Relaxed structures from a DFT study of these cases:
- the reaction Al(hfac)2* + F* + Hhfac(g) → Al(hfac)3* + HF(g) at a top Al atom (originally bonded to 3 F and 3 O) on fluorinated α-Al2O3(0001), with 10.2 F per nm²
- the reaction Al(hfac)3* → Al vacancy + Al(hfac)3(g) at a top Al atom (originally bonded to 3 F and 3 O) on fluorinated α-Al2O3(0001), with 10.2 F per nm²
- the reaction Al* + 3 F* → Al vacancy + AlF3(g) at a top Al atom (originally bonded to 3 F and 3 O) on fluorinated α-Al2O3(0001), with 10.2 F per nm²
- the reaction Al* + 3 F* + 3 Hhfac(g) → Al vacancy + Al(hfac)3(g) + 3 HF(g) at a top Al atom (originally bonded to 3 F and 3 O) on fluorinated α-Al2O3(0001), with 10.2 F per nm²
- a top Al atom (originally bonded to 3 F and 3 O) carrying 2 hfac (the surface has 2 F fewer) on fluorinated α-Al2O3(0001), with 10.2 F per nm²
- a top Al atom (originally bonded to 3 F and 3 O) carrying 3 hfac (the surface has 3 F fewer) on fluorinated α-Al2O3(0001), with 10.2 F per nm²

They can include metastable forms and reference structures, such as a clean host or a free molecule. Learned potentials proposed many of the starting structures, and made any amorphous part.

A slab (Al56C15F43H3O76), relaxed in r2SCAN+rVV10 with the first 42 atoms held:
193
Lattice="12.5758 0 0 -6.2879 10.891 0 0 0 30" pbc="T T F"
F 8.126 1.446 6.001
F 3.639 3.002 6.001
F -0.848 4.56 6
F 7.23 6.113 6.001
F 2.74 7.672 6
F -1.755 9.225 6
F 6.331 10.783 6
Al 0.031 0.167 7.603
Al 8.114 1.724 7.604
Al 3.624 3.28 7.603
Al -0.867 4.836 7.604
Al 7.217 6.391 7.604
Al 2.726 7.947 7.604
Al -1.766 9.503 7.603
F 8.436 0.029 8.319
F 3.944 1.584 8.319
F -0.547 3.14 8.318
F 7.538 4.697 8.318
F 3.046 6.253 8.318
F -1.445 7.808 8.318
F 6.639 9.364 8.318
O 11.106 0.622 8.385
O 1.325 1.072 8.357
O 6.614 2.178 8.385
O 9.409 2.628 8.357
O 2.123 3.734 8.385
O 4.918 4.184 8.357
O -2.368 5.29 8.385
O 0.427 5.74 8.357
O 5.716 6.846 8.385
O -4.065 7.295 8.357
O 1.225 8.402 8.385
O 4.02 8.852 8.357
O -3.267 9.957 8.384
O -0.472 10.407 8.357
Al 5.508 1.033 9.221
Al 1.017 2.589 9.221
Al 9.102 4.145 9.221
Al 4.61 5.701 9.221
Al 0.118 7.257 9.221
Al -4.372 8.813 9.221
Al 3.712 10.369 9.221
Al 2.662 0.47 9.546
Al 10.74 2.021 9.549
Al 6.257 3.579 9.542
Al 1.764 5.135 9.538
Al -2.726 6.695 9.539
Al 5.359 8.252 9.54
Al 0.869 9.811 9.543
O 4.29 0.106 10.472
O 6.815 0.527 10.492
O 9.604 0.895 10.476
O -0.204 1.662 10.473
O 2.318 2.077 10.484
O 5.12 2.456 10.466
O 7.876 3.23 10.461
O 10.408 3.64 10.475
O 0.627 4.009 10.465
O 3.389 4.778 10.46
O 5.915 5.199 10.487
O 8.712 5.574 10.467
O -1.1 6.335 10.463
O 1.424 6.748 10.486
O 4.225 7.123 10.465
O 6.986 7.891 10.472
O -3.066 8.311 10.494
O -0.265 8.679 10.462
O 2.492 9.443 10.471
O 5.019 9.854 10.49
O -4.763 10.235 10.477
Al 0.005 0.009 11.309
Al 8.096 1.577 11.327
Al 3.605 3.119 11.287
Al -0.886 4.67 11.279
Al 7.203 6.235 11.29
Al 2.714 7.79 11.28
Al -1.767 9.347 11.296
Al 5.389 1.028 11.835
Al 0.872 2.571 11.826
Al 8.958 4.142 11.814
Al 4.485 5.695 11.806
Al -0.008 7.256 11.807
Al -4.497 8.823 11.818
Al 3.562 10.366 11.841
O 11.156 0.498 12.625
O 3.863 1.7 12.631
O 6.674 2.058 12.638
O 9.176 2.513 12.614
O 2.169 3.611 12.617
O 4.695 4.059 12.635
O -2.326 5.191 12.613
O 0.202 5.591 12.636
O 2.964 6.349 12.634
O 5.769 6.739 12.633
O -1.509 7.931 12.638
O 1.269 8.287 12.634
O 8.342 0.127 12.677
O 1.1 0.921 12.674
O -0.641 3.238 12.658
O 7.453 4.808 12.662
O 8.295 7.161 12.656
O 3.797 8.693 12.651
O 6.571 9.469 12.675
O -3.221 9.862 12.656
O -0.689 10.26 12.656
Al 1.828 5.209 13.535
Al -2.637 6.811 13.535
Al 2.757 0.591 13.588
Al 10.742 2.103 13.607
Al 6.307 3.648 13.602
Al 5.429 8.344 13.563
Al 0.948 9.906 13.635
Al 12.412 0 13.91
Al 3.515 3.095 13.88
Al -1.023 4.665 13.856
Al 7.084 6.22 13.879
Al 2.566 7.756 13.855
Al -1.883 9.404 13.896
Al 7.941 1.524 13.963
F 9.549 1.161 14.68
O 2.363 1.987 14.729
F 5.092 2.643 14.707
O 10.468 3.565 14.744
O 3.141 4.608 14.739
O -1.327 6.184 14.736
O 1.481 6.602 14.723
O -2.974 8.207 14.711
O 4.098 0.026 14.788
O 6.793 0.388 14.792
O -0.442 1.515 14.778
O 7.66 3.086 14.777
F 0.542 4.132 14.796
O 5.985 5.103 14.754
F 8.635 5.692 14.834
F 4.155 7.155 14.778
O 6.781 7.731 14.781
F -0.338 8.765 14.816
O 2.277 9.223 14.797
O 5.062 9.713 14.758
F -4.87 10.339 14.896
Al 0.849 2.446 15.447
Al 4.451 5.489 15.435
Al -0.022 7.074 15.45
Al -4.483 8.663 15.418
Al 8.958 3.995 15.48
Al 3.65 9.653 15.824
Al 5.386 0.716 15.922
O 9.317 0.061 16.863
O 4.278 2.06 16.955
F 3.963 8.472 16.963
F 0.843 2.725 17.073
F 8.958 4.212 17.115
O 4.341 5.377 17.149
F -0.096 7.261 17.086
O -4.182 8.82 17.113
O -1.376 10.151 17.087
O 6.761 1.303 17.195
F 11.837 0.043 17.623
F 2.27 0.399 17.689
C 9.576 0.665 17.936
C 3.504 2.399 17.874
F 6.243 3.878 17.993
F 7.415 6.551 18.044
C 7.423 1.846 18.11
C 3.651 4.943 18.133
C -3.579 8.293 18.11
C -1.3 9.374 18.06
F 1.072 9.512 18.077
C 3.24 3.671 18.437
F 2.31 6.833 18.504
C 10.953 0.403 18.571
C 2.77 1.243 18.595
C 8.713 1.538 18.563
C -2.303 8.513 18.566
C 6.74 3 18.866
C 8.077 7.344 18.896
C 0.016 9.412 18.878
C 3.243 6.077 19.089
F 11.429 1.476 19.202
F 3.666 0.567 19.345
H 2.592 3.625 19.298
F 1.788 1.619 19.406
H 9.085 2.09 19.41
F 4.302 6.834 19.373
H -2.013 7.927 19.424
F 4.576 10.292 19.453
F 5.721 2.507 19.601
F 7.175 8.072 19.569
F 7.544 3.657 19.7
F 0.174 8.361 19.676
F -0.018 10.514 19.659
F 8.732 6.577 19.767
F 2.738 5.623 20.246

A slab (Al56C15F43H3O76), relaxed in r2SCAN+rVV10 with the first 42 atoms held:
193
Lattice="12.5758 0 0 -6.2879 10.891 0 0 0 30" pbc="T T F"
F 8.126 1.446 6.001
F 3.639 3.002 6.001
F -0.848 4.56 6
F 7.23 6.113 6.001
F 2.74 7.672 6
F -1.755 9.225 6
F 6.331 10.783 6
Al 0.031 0.167 7.603
Al 8.114 1.724 7.604
Al 3.624 3.28 7.603
Al -0.867 4.836 7.604
Al 7.217 6.391 7.604
Al 2.726 7.947 7.604
Al -1.766 9.503 7.603
F 8.436 0.029 8.319
F 3.944 1.584 8.319
F -0.547 3.14 8.318
F 7.538 4.697 8.318
F 3.046 6.253 8.318
F -1.445 7.808 8.318
F 6.639 9.364 8.318
O 11.106 0.622 8.385
O 1.325 1.072 8.357
O 6.614 2.178 8.385
O 9.409 2.628 8.357
O 2.123 3.734 8.385
O 4.918 4.184 8.357
O -2.368 5.29 8.385
O 0.427 5.74 8.357
O 5.716 6.846 8.385
O -4.065 7.295 8.357
O 1.225 8.402 8.385
O 4.02 8.852 8.357
O -3.267 9.957 8.384
O -0.472 10.407 8.357
Al 5.508 1.033 9.221
Al 1.017 2.589 9.221
Al 9.102 4.145 9.221
Al 4.61 5.701 9.221
Al 0.118 7.257 9.221
Al -4.372 8.813 9.221
Al 3.712 10.369 9.221
Al 2.665 0.476 9.543
Al 10.749 2.031 9.541
Al 6.252 3.58 9.547
Al 1.764 5.133 9.546
Al -2.727 6.689 9.541
Al 5.358 8.248 9.539
Al 0.87 9.81 9.538
O 4.295 0.104 10.474
O 6.812 0.526 10.49
O 9.614 0.903 10.46
O -0.203 1.675 10.456
O 2.327 2.083 10.483
O 5.121 2.454 10.475
O 7.877 3.23 10.462
O 10.407 3.648 10.483
O 0.628 4.014 10.477
O 3.385 4.78 10.466
O 5.916 5.194 10.484
O 8.711 5.572 10.475
O -1.105 6.336 10.47
O 1.423 6.753 10.484
O 4.222 7.123 10.469
O 6.988 7.883 10.471
O -3.066 8.302 10.493
O -0.269 8.686 10.473
O 2.499 9.439 10.461
O 5.023 9.856 10.481
O -4.759 10.232 10.468
Al 0.013 0.029 11.278
Al 8.102 1.58 11.297
Al 3.6 3.121 11.316
Al -0.887 4.668 11.312
Al 7.192 6.221 11.296
Al 2.712 7.781 11.29
Al -1.781 9.349 11.284
Al 5.391 1.048 11.84
Al 0.875 2.604 11.846
Al 8.967 4.153 11.821
Al 4.461 5.692 11.822
Al -0.006 7.242 11.806
Al -4.499 8.801 11.81
Al 3.594 10.372 11.798
O 8.359 0.132 12.597
O 11.182 0.489 12.602
O 1.104 0.937 12.623
O 3.874 1.673 12.649
O 9.189 2.526 12.63
O 4.695 4.06 12.629
O 0.202 5.613 12.635
O 5.759 6.735 12.625
O 1.272 8.292 12.619
O 6.574 9.453 12.649
O -3.202 9.843 12.627
O 6.689 2.05 12.655
O -0.638 3.234 12.675
O 2.189 3.606 12.653
O 7.458 4.802 12.689
O -2.325 5.187 12.658
O 2.959 6.358 12.668
O 8.299 7.149 12.663
O -1.506 7.927 12.66
O 3.796 8.707 12.651
O -0.687 10.274 12.704
Al 2.699 0.557 13.52
Al 0.969 9.9 13.494
Al 6.267 3.647 13.641
Al 1.809 5.199 13.645
Al -2.646 6.806 13.571
Al 5.418 8.333 13.565
Al 10.783 2.07 13.687
Al 8.058 1.584 13.888
Al 3.533 3.112 13.928
Al -0.939 4.67 13.901
Al 7.069 6.243 13.88
Al 2.59 7.787 13.883
Al -1.879 9.325 13.883
Al 6.172 10.835 13.853
F 6.953 0.381 14.671
O 9.555 1.114 14.738
F 5.083 2.734 14.726
O 1.491 6.689 14.747
O 6.764 7.77 14.741
O -3.035 8.24 14.74
O 2.25 9.323 14.747
O 5.04 9.722 14.736
F -2.261 10.801 14.731
O -0.414 1.447 14.801
O 2.496 1.937 14.762
O 7.642 3.075 14.8
O -2.044 3.572 14.781
F 0.589 4.292 14.761
O 3.182 4.644 14.791
O 5.995 5.135 14.771
O -1.336 6.212 14.774
F 4.145 7.231 14.84
F 8.629 5.683 14.904
F -0.375 8.807 14.892
O -4.872 10.548 14.939
Al 8.98 3.978 15.327
Al 3.53 10.39 15.296
Al -4.571 8.809 15.421
Al 4.476 5.54 15.505
Al -0.018 7.094 15.492
Al 1.109 1.397 15.581
F 9.148 4.132 17.063
F 0.058 7.13 17.144
F -4.639 8.757 17.093
O 3.555 10.726 17.098
O 0.944 2.057 17.242
F 4.494 5.708 17.153
F 3.043 8.12 17.337
F 3.221 0.804 17.413
F 4.071 2.803 17.455
F -2.054 8.732 17.667
C 3.213 1.979 18.047
C 1.783 2.571 18.039
F 5.08 8.397 18.05
C 3.621 10.212 18.239
C 3.791 8.679 18.285
O -2.322 5.984 18.504
O -0.804 3.894 18.601
Al 9.97 4.144 18.624
O 9.809 2.29 18.732
C 1.524 3.596 18.938
C -3.093 6.921 18.851
C -2.444 8.322 18.863
C 0.282 4.175 19.179
F 3.624 1.777 19.308
C 8.183 6.737 19.338
F -3.265 9.234 19.395
C 9.905 0.015 19.451
H 2.352 3.935 19.544
H 7.53 7.581 19.479
F 3.45 8.157 19.467
C 9.871 1.393 19.62
O 8.502 4.401 19.647
F 5.771 4.27 19.709
C 7.795 5.469 19.716
F -1.361 8.245 19.657
F 0.796 6.372 19.892
C 0.269 5.23 20.312
H 3.67 10.309 20.349
C 6.427 5.233 20.36
F 5.675 6.334 20.365
F -0.978 5.458 20.748
C 9.882 1.886 21.081
F 10.492 3.093 21.144
F 0.984 4.796 21.362
F 8.638 2.033 21.538
F 6.596 4.834 21.632
F 10.538 1.066 21.902

A slab (Al56C15F43H3O76), relaxed in r2SCAN+rVV10 with the first 42 atoms held:
193
Lattice="12.5758 0 0 -6.2879 10.891 0 0 0 30" pbc="T T F"
F 8.126 1.446 6.001
F 3.639 3.002 6.001
F -0.848 4.56 6
F 7.23 6.113 6.001
F 2.74 7.672 6
F -1.755 9.225 6
F 6.331 10.783 6
Al 0.031 0.167 7.603
Al 8.114 1.724 7.604
Al 3.624 3.28 7.603
Al -0.867 4.836 7.604
Al 7.217 6.391 7.604
Al 2.726 7.947 7.604
Al -1.766 9.503 7.603
F 8.436 0.029 8.319
F 3.944 1.584 8.319
F -0.547 3.14 8.318
F 7.538 4.697 8.318
F 3.046 6.253 8.318
F -1.445 7.808 8.318
F 6.639 9.364 8.318
O 11.106 0.622 8.385
O 1.325 1.072 8.357
O 6.614 2.178 8.385
O 9.409 2.628 8.357
O 2.123 3.734 8.385
O 4.918 4.184 8.357
O -2.368 5.29 8.385
O 0.427 5.74 8.357
O 5.716 6.846 8.385
O -4.065 7.295 8.357
O 1.225 8.402 8.385
O 4.02 8.852 8.357
O -3.267 9.957 8.384
O -0.472 10.407 8.357
Al 5.508 1.033 9.221
Al 1.017 2.589 9.221
Al 9.102 4.145 9.221
Al 4.61 5.701 9.221
Al 0.118 7.257 9.221
Al -4.372 8.813 9.221
Al 3.712 10.369 9.221
Al 2.664 0.476 9.543
Al 10.749 2.031 9.541
Al 6.252 3.58 9.547
Al 1.764 5.133 9.546
Al -2.727 6.689 9.541
Al 5.358 8.248 9.539
Al 0.871 9.81 9.538
O 4.295 0.106 10.473
O 6.812 0.527 10.49
O 9.614 0.902 10.46
O -0.203 1.675 10.455
O 2.327 2.083 10.483
O 5.121 2.455 10.477
O 7.877 3.23 10.463
O 10.407 3.647 10.482
O 0.628 4.014 10.476
O 3.385 4.781 10.466
O 5.916 5.194 10.484
O 8.71 5.571 10.475
O -1.105 6.336 10.469
O 1.423 6.753 10.484
O 4.222 7.123 10.47
O 6.988 7.883 10.472
O -3.066 8.303 10.492
O -0.268 8.686 10.472
O 2.498 9.438 10.462
O 5.023 9.855 10.481
O -4.759 10.232 10.468
Al 0.012 0.029 11.278
Al 8.103 1.579 11.298
Al 3.6 3.122 11.317
Al -0.888 4.667 11.31
Al 7.193 6.221 11.296
Al 2.712 7.781 11.291
Al -1.78 9.35 11.281
Al 5.391 1.05 11.841
Al 0.875 2.603 11.845
Al 8.967 4.152 11.821
Al 4.461 5.692 11.823
Al -0.006 7.241 11.804
Al -4.5 8.802 11.809
Al 3.593 10.371 11.798
O 8.359 0.132 12.598
O 11.182 0.488 12.602
O 1.104 0.936 12.624
O 9.189 2.525 12.629
O 4.695 4.061 12.632
O 0.203 5.613 12.634
O 5.759 6.735 12.628
O 1.272 8.291 12.619
O -3.204 9.844 12.626
O 3.874 1.673 12.651
O 6.689 2.052 12.659
O -0.637 3.233 12.671
O 2.189 3.605 12.654
O 7.458 4.803 12.691
O -2.324 5.186 12.653
O 2.958 6.357 12.671
O 8.299 7.149 12.663
O -1.506 7.928 12.656
O 3.795 8.706 12.652
O 6.574 9.452 12.65
O -0.687 10.277 12.701
Al 2.698 0.558 13.521
Al 0.967 9.899 13.495
Al 6.269 3.649 13.644
Al 1.807 5.198 13.647
Al -2.645 6.806 13.567
Al 5.419 8.332 13.567
Al 10.784 2.068 13.684
Al 8.059 1.588 13.891
Al 3.533 3.111 13.93
Al -0.939 4.668 13.896
Al 7.071 6.244 13.882
Al 2.588 7.785 13.884
Al -1.88 9.328 13.878
Al 6.172 10.833 13.854
F 6.954 0.383 14.672
O 9.555 1.114 14.738
F 5.084 2.735 14.728
O 6.767 7.771 14.744
O -3.029 8.241 14.737
O 2.247 9.32 14.747
O 5.037 9.72 14.737
F -2.262 10.802 14.729
O -0.416 1.445 14.798
O 2.493 1.937 14.765
O 7.65 3.08 14.809
O -2.042 3.569 14.773
F 0.588 4.29 14.759
O 3.18 4.643 14.792
O 5.996 5.136 14.773
O -1.338 6.21 14.765
O 1.487 6.689 14.752
F 4.143 7.228 14.845
F 8.631 5.684 14.903
F -0.372 8.813 14.878
O -4.874 10.547 14.944
Al 8.991 3.983 15.336
Al 3.525 10.388 15.291
Al -4.562 8.807 15.424
Al 4.476 5.536 15.505
Al -0.028 7.1 15.483
Al 1.104 1.398 15.583
F 9.222 4.176 17.064
F -0.004 7.163 17.134
F -4.6 8.745 17.095
O 3.55 10.713 17.094
O 0.909 2.083 17.235
F 4.497 5.69 17.156
F 3.146 0.78 17.427
F 4.046 2.758 17.413
F 3.078 8.112 17.357
C 3.174 1.972 18.035
C 1.758 2.594 18.025
F 5.153 8.357 17.967
F -2.088 8.71 18.072
C 3.732 10.197 18.221
C 3.883 8.663 18.261
O -0.811 3.938 18.648
O 9.861 2.271 18.726
Al 9.947 4.131 18.673
O -2.404 5.969 18.746
C 1.527 3.638 18.911
C -3.259 6.858 19.026
C 0.297 4.231 19.182
C -2.672 8.276 19.174
F 3.594 1.786 19.294
C 7.981 6.605 19.342
C 10.174 0.006 19.419
H 2.374 3.974 19.491
F 5.639 4.017 19.477
H 7.285 7.418 19.461
F 3.59 8.156 19.464
C 10.161 1.385 19.574
O 8.355 4.267 19.55
C 7.609 5.304 19.621
F -3.595 9.157 19.57
F 0.603 6.504 19.768
F 5.417 6.066 20.147
F -1.74 8.208 20.147
C 6.214 4.999 20.171
C 0.316 5.318 20.286
H 4.086 10.31 20.304
F -0.873 5.388 20.903
F -0.606 1.844 21.026
C 10.628 1.884 20.956
F 10.26 3.169 21.135
F 1.234 5.033 21.222
F 6.329 4.591 21.449
F 10.135 1.17 21.962

A slab (Al56C15F43H3O76), relaxed in r2SCAN+rVV10 with the first 42 atoms held:
193
Lattice="12.5758 0 0 -6.2879 10.891 0 0 0 30" pbc="T T F"
F 8.126 1.446 6.001
F 3.639 3.002 6.001
F -0.848 4.56 6
F 7.23 6.113 6.001
F 2.74 7.672 6
F -1.755 9.225 6
F 6.331 10.783 6
Al 0.031 0.167 7.603
Al 8.114 1.724 7.604
Al 3.624 3.28 7.603
Al -0.867 4.836 7.604
Al 7.217 6.391 7.604
Al 2.726 7.947 7.604
Al -1.766 9.503 7.603
F 8.436 0.029 8.319
F 3.944 1.584 8.319
F -0.547 3.14 8.318
F 7.538 4.697 8.318
F 3.046 6.253 8.318
F -1.445 7.808 8.318
F 6.639 9.364 8.318
O 11.106 0.622 8.385
O 1.325 1.072 8.357
O 6.614 2.178 8.385
O 9.409 2.628 8.357
O 2.123 3.734 8.385
O 4.918 4.184 8.357
O -2.368 5.29 8.385
O 0.427 5.74 8.357
O 5.716 6.846 8.385
O -4.065 7.295 8.357
O 1.225 8.402 8.385
O 4.02 8.852 8.357
O -3.267 9.957 8.384
O -0.472 10.407 8.357
Al 5.508 1.033 9.221
Al 1.017 2.589 9.221
Al 9.102 4.145 9.221
Al 4.61 5.701 9.221
Al 0.118 7.257 9.221
Al -4.372 8.813 9.221
Al 3.712 10.369 9.221
Al 2.669 0.477 9.546
Al 10.752 2.029 9.539
Al 6.245 3.58 9.548
Al -2.726 6.695 9.531
Al 5.357 8.249 9.54
Al 0.871 9.808 9.535
Al 1.768 5.131 9.551
O 4.301 0.105 10.471
O 6.816 0.519 10.487
O 9.62 0.907 10.476
O -0.202 1.667 10.474
O 2.322 2.08 10.499
O 5.121 2.45 10.483
O 7.874 3.229 10.454
O 10.411 3.643 10.482
O 0.623 4.007 10.483
O 3.383 4.776 10.47
O 5.913 5.199 10.472
O 8.713 5.574 10.467
O -1.107 6.336 10.459
O 1.424 6.75 10.482
O 4.22 7.125 10.463
O 6.986 7.896 10.459
O -3.062 8.303 10.479
O -0.263 8.683 10.465
O 2.501 9.444 10.462
O 5.021 9.869 10.496
O -4.751 10.242 10.475
Al 0.031 0.017 11.309
Al 8.08 1.572 11.289
Al -0.893 4.685 11.292
Al 7.182 6.236 11.284
Al 2.717 7.78 11.292
Al -1.776 9.343 11.271
Al 3.605 3.121 11.35
Al 0.891 2.598 11.85
Al 8.93 4.182 11.8
Al 4.465 5.686 11.827
Al 0.008 7.238 11.801
Al -4.49 8.807 11.81
Al 3.604 10.36 11.803
Al 5.381 1.044 11.854
O 8.391 0.151 12.626
O 11.204 0.519 12.648
O 9.16 2.541 12.594
O 4.695 4.054 12.627
O 7.425 4.809 12.637
O 0.199 5.593 12.615
O 5.761 6.752 12.612
O 8.302 7.15 12.624
O -1.493 7.907 12.633
O 1.288 8.29 12.608
O 3.81 8.71 12.642
O 6.585 9.482 12.641
O -3.178 9.842 12.605
O 1.071 0.959 12.69
O 3.866 1.659 12.672
O 6.694 2.038 12.661
O -0.649 3.199 12.702
O 2.189 3.59 12.671
O -2.315 5.138 12.658
O 2.962 6.354 12.665
O -0.661 10.273 12.698
Al 10.676 2.085 13.434
Al 0.989 9.894 13.504
Al 2.693 0.53 13.556
Al 6.258 3.655 13.632
Al -2.647 6.777 13.554
Al 5.445 8.357 13.562
Al 1.826 5.188 13.651
Al 8.067 1.603 13.916
Al -0.927 4.661 13.896
Al 7.07 6.236 13.856
Al 2.608 7.777 13.882
Al -1.855 9.31 13.852
Al 6.229 10.884 13.949
Al 3.496 3.059 14.002
F 7.013 0.392 14.702
O 9.688 1.135 14.734
F 5.092 2.728 14.737
O 7.685 3.132 14.749
F 0.596 4.277 14.716
F 8.662 5.667 14.711
O 1.49 6.684 14.738
O 6.79 7.76 14.733
O -2.978 8.199 14.682
O 2.274 9.316 14.726
O 5.075 9.746 14.711
F -2.213 10.768 14.736
O 2.462 1.857 14.803
O 3.193 4.637 14.79
O 5.999 5.138 14.755
O -1.323 6.18 14.756
F 4.155 7.241 14.825
F -0.334 8.814 14.833
O 10.519 3.49 14.853
O -4.768 10.45 14.858
O -0.291 1.463 15.263
Al 3.557 10.337 15.348
Al -4.49 8.723 15.408
Al 4.485 5.54 15.514
Al -0.024 7.108 15.46
Al 8.914 4.039 15.557
Al 1.386 1.085 15.968
Al 11.065 2.334 16.259
O 9.264 2.599 16.852
O -0.699 3.847 16.991
O 9.144 5.089 16.997
F 3.574 10.595 16.997
F 4.506 5.773 17.14
F -0.064 7.248 17.103
F -4.24 8.58 17.053
O -5.806 10.774 17.141
F 6.499 1.522 17.282
O 2.285 1.71 17.427
F 6.809 3.666 17.39
F 1.683 4.884 17.587
C 8.631 2.256 17.937
C 7.12 2.491 17.954
C -0.633 4.642 17.967
F 5.712 8.467 17.968
O 11.406 1.723 18.086
C -2.975 5.423 18.123
C -5.473 10.366 18.282
F 7.432 6.31 18.48
C 2.474 1.148 18.556
C 0.783 4.788 18.554
C -1.677 5.311 18.598
F 3.963 2.952 18.946
C 6.168 9.306 18.88
C 1.859 0.008 19.031
C 9.238 1.752 19.041
C 10.642 1.664 19.07
C 8.554 5.994 19.094
F 6.678 2.503 19.209
F 1.04 3.66 19.263
F 0.905 5.817 19.384
F 5.098 9.936 19.428
C 3.492 1.832 19.474
H -1.443 5.847 19.506
F 4.517 0.987 19.698
F -3.554 7.047 19.767
H 8.666 1.561 19.934
F 6.763 8.626 19.864
F 8.276 5.02 19.998
H -4.183 10.508 20.006
F -0.046 1.354 20.526
C 11.253 1.693 20.487
F 2.946 2.115 20.667
F -1.431 2.965 20.926
F 10.567 0.913 21.325

A slab (Al56C15F43H3O76), relaxed in r2SCAN+rVV10 with the first 42 atoms held:
193
Lattice="12.5758 0 0 -6.2879 10.891 0 0 0 30" pbc="T T F"
F 8.126 1.446 6.001
F 3.639 3.002 6.001
F -0.848 4.56 6
F 7.23 6.113 6.001
F 2.74 7.672 6
F -1.755 9.225 6
F 6.331 10.783 6
Al 0.031 0.167 7.603
Al 8.114 1.724 7.604
Al 3.624 3.28 7.603
Al -0.867 4.836 7.604
Al 7.217 6.391 7.604
Al 2.726 7.947 7.604
Al -1.766 9.503 7.603
F 8.436 0.029 8.319
F 3.944 1.584 8.319
F -0.547 3.14 8.318
F 7.538 4.697 8.318
F 3.046 6.253 8.318
F -1.445 7.808 8.318
F 6.639 9.364 8.318
O 11.106 0.622 8.385
O 1.325 1.072 8.357
O 6.614 2.178 8.385
O 9.409 2.628 8.357
O 2.123 3.734 8.385
O 4.918 4.184 8.357
O -2.368 5.29 8.385
O 0.427 5.74 8.357
O 5.716 6.846 8.385
O -4.065 7.295 8.357
O 1.225 8.402 8.385
O 4.02 8.852 8.357
O -3.267 9.957 8.384
O -0.472 10.407 8.357
Al 5.508 1.033 9.221
Al 1.017 2.589 9.221
Al 9.102 4.145 9.221
Al 4.61 5.701 9.221
Al 0.118 7.257 9.221
Al -4.372 8.813 9.221
Al 3.712 10.369 9.221
Al 2.667 0.478 9.54
Al 10.748 2.032 9.542
Al 6.252 3.579 9.55
Al 1.762 5.132 9.549
Al -2.727 6.689 9.541
Al 5.359 8.246 9.538
Al 0.871 9.81 9.537
O 4.297 0.108 10.47
O 6.814 0.526 10.49
O 9.612 0.902 10.46
O -0.205 1.678 10.453
O 2.328 2.084 10.48
O 5.12 2.455 10.48
O 7.877 3.228 10.466
O 10.406 3.647 10.487
O 0.624 4.014 10.482
O 3.385 4.78 10.47
O 5.915 5.195 10.486
O 8.713 5.57 10.476
O -1.105 6.336 10.47
O 1.423 6.751 10.485
O 4.223 7.122 10.472
O 6.989 7.88 10.469
O -3.065 8.303 10.489
O -0.266 8.686 10.47
O 2.499 9.438 10.463
O 5.022 9.856 10.477
O -4.756 10.233 10.459
Al 0.016 0.029 11.261
Al 8.103 1.578 11.299
Al 3.596 3.121 11.321
Al -0.893 4.672 11.322
Al 7.196 6.219 11.299
Al 2.712 7.78 11.292
Al -1.778 9.351 11.276
Al 5.389 1.052 11.841
Al 0.866 2.61 11.847
Al 8.968 4.152 11.829
Al 4.462 5.689 11.826
Al -0.007 7.239 11.806
Al -4.492 8.8 11.802
Al 3.596 10.37 11.794
O 8.364 0.128 12.608
O 11.178 0.494 12.596
O 1.104 0.943 12.608
O 9.194 2.522 12.639
O 4.698 4.058 12.635
O 0.201 5.614 12.639
O 5.762 6.733 12.637
O 1.275 8.287 12.617
O 6.58 9.454 12.622
O -3.198 9.847 12.613
O 3.871 1.674 12.66
O 6.69 2.047 12.661
O -0.647 3.237 12.689
O 2.184 3.6 12.657
O 7.455 4.802 12.686
O -2.321 5.185 12.663
O 2.958 6.355 12.675
O 8.301 7.151 12.657
O -1.507 7.928 12.652
O 3.8 8.703 12.652
O -0.683 10.281 12.695
Al 2.691 0.553 13.522
Al 5.444 8.334 13.549
Al 0.962 9.891 13.495
Al 6.274 3.649 13.644
Al 1.797 5.195 13.65
Al -2.646 6.806 13.577
Al 10.783 2.081 13.704
Al 6.184 10.845 13.819
Al 8.069 1.589 13.889
Al 3.527 3.107 13.937
Al -0.952 4.673 13.922
Al 7.085 6.246 13.89
Al 2.591 7.772 13.885
Al -1.88 9.331 13.864
F 6.968 0.384 14.686
F 5.082 2.743 14.745
O -3.018 8.247 14.731
O 2.252 9.31 14.744
O 5.073 9.717 14.698
F -2.257 10.805 14.72
O 9.561 1.107 14.761
O -0.406 1.451 14.787
O 2.493 1.938 14.793
O 7.652 3.074 14.802
O -2.063 3.583 14.828
F 0.583 4.288 14.764
O 3.178 4.647 14.774
O 6.008 5.137 14.784
O -1.327 6.226 14.774
O 1.482 6.69 14.766
O 6.79 7.779 14.752
F -0.353 8.842 14.841
F 8.649 5.688 14.862
F 4.138 7.227 14.875
O -4.854 10.55 14.87
Al 3.558 10.361 15.218
Al 8.965 3.987 15.415
Al -4.541 8.831 15.428
Al 4.472 5.53 15.493
Al -0.03 7.134 15.491
Al 1.108 1.351 15.582
F 5.364 0.711 17.002
F 3.659 10.368 16.976
F -0.035 7.378 17.127
F -4.509 9.008 17.083
O 8.726 4.279 17.173
F 4.473 5.568 17.151
O 0.775 1.47 17.337
F 1.847 4.049 17.435
O 8.509 1.454 17.695
F 7.085 6.501 17.669
C 7.295 1.805 17.836
F 3.312 2.493 17.818
C 7.644 4.218 17.836
F 0.623 10.366 17.896
C 6.263 0.665 17.961
C 6.828 3.101 17.977
C 2.216 3.1 18.291
H 5.809 3.25 18.307
C 1.059 2.084 18.397
Al 9.399 0.085 18.532
C 7.283 5.529 18.551
F 2.271 6.62 18.723
O 11.017 0.787 18.934
O 3.048 9.213 19.025
F 5.626 0.708 19.146
F 6.209 5.405 19.329
F 8.323 5.869 19.333
F 2.518 3.66 19.465
C 0.41 1.923 19.619
C 11.788 1.25 19.823
C 2.51 7.111 19.925
C 2.368 8.639 19.925
O 8.456 0.536 20.069
F 3.759 6.792 20.291
H 0.87 2.38 20.481
F 1.664 6.544 20.802
C 1.585 9.282 20.877
C 1.577 10.668 20.896
C 11.319 1.108 21.286
F 4.515 10.775 21.479
F 10.371 2.014 21.556
H 1.027 8.717 21.605
F 6.734 1.715 21.655
C 7.15 0.512 22.036
F -0.263 1.276 22.158
F -0.188 10.705 22.482
F 8.01 0.667 23.058
